Relaxed crystal structures

NiSe2 (Pa-3), no spin, relaxed in r2SCAN:
{"group": "Pa-3", "cell": {"a": 5.917}, "sites": [["Ni", "4a", 0, 0, 0], ["Se", "8c", 0.3792, 0.3792, 0.3792]]}

Co2Se3S (R-3), relaxed in r2SCAN:
{"group": "R-3", "cell": {"a": 8.231, "c": 10.021}, "sites": [["Co", "3a", 0, 0, 0], ["Co", "9e", 0.5, 0, 0], ["S", "6c", 0, 0, 0.3942], ["Se", "18f", 0.9114, 0.3263, 0.2066]]}

Fe2Se3S (Pm), relaxed in r2SCAN:
{"group": "Pm", "cell": {"a": 4.704, "b": 3.533, "c": 5.674, "beta": 91.02}, "sites": [["Fe", "1a", 0.003, 0, 0.005], ["Fe", "1b", 0.4878, 0.5, 0.4926], ["S", "1a", 0.2089, 0, 0.3671], ["Se", "1a", 0.7881, 0, 0.6235], ["Se", "1b", 0.2865, 0.5, 0.8683], ["Se", "1b", 0.7119, 0.5, 0.1293]]}

Fe2Se3S (P21), relaxed in r2SCAN:
{"group": "P2_1", "cell": {"a": 5.681, "b": 5.683, "c": 5.686, "beta": 89.58}, "sites": [["Fe", "2a", -0.009, 0, 0.7515], ["Fe", "2a", 0.5004, 0.0088, 0.2396], ["S", "2a", 0.3813, 0.3848, 0.131], ["Se", "2a", 0.6204, 0.6235, 0.3671], ["Se", "2a", 0.1216, 0.6246, 0.6284], ["Se", "2a", 0.8767, 0.3798, 0.876]]}

Ni2CoSe3 (P63/mcm), relaxed in r2SCAN:
{"group": "P6_3/mcm", "cell": {"a": 6.395, "c": 5.415}, "sites": [["Co", "2b", 0, 0, 0], ["Ni", "4d", "1/3", "2/3", 0], ["Se", "6g", 0.3334, 0, 0.25]]}

Fe2AsSe3 (C2/m), relaxed in r2SCAN:
{"group": "C2/m", "cell": {"a": 9.713, "b": 6.878, "c": 5.793, "beta": 90.35}, "sites": [["Fe", "4g", 0, 0.2211, 0], ["Fe", "4i", 0.2569, 0, 0.4988], ["As", "4i", 0.3679, 0, 0.1334], ["Se", "4i", 0.1644, 0, 0.8682], ["Se", "8j", 0.1054, 0.2403, 0.3671]]}

HgPd2Se3 (P-3m1), relaxed in r2SCAN:
{"group": "P-3m1", "cell": {"a": 7.389, "c": 5.377}, "sites": [["Pd", "1a", 0, 0, 0], ["Pd", "3e", 0.5, 0, 0], ["Hg", "2d", "1/3", "2/3", 0.3528], ["Se", "6i", 0.8278, 0.1722, 0.2412]]}

Co2GeSe3 (P21), relaxed in r2SCAN:
{"group": "P2_1", "cell": {"a": 5.751, "b": 5.757, "c": 5.772, "beta": 91.08}, "sites": [["Co", "2a", 0.9998, 0.0011, 0.7505], ["Co", "2a", 0.4978, 0, 0.2508], ["Ge", "2a", 0.3801, 0.3756, 0.1226], ["Se", "2a", 0.62, 0.6235, 0.3741], ["Se", "2a", 0.128, 0.6222, 0.6329], ["Se", "2a", 0.8687, 0.3771, 0.8744]]}
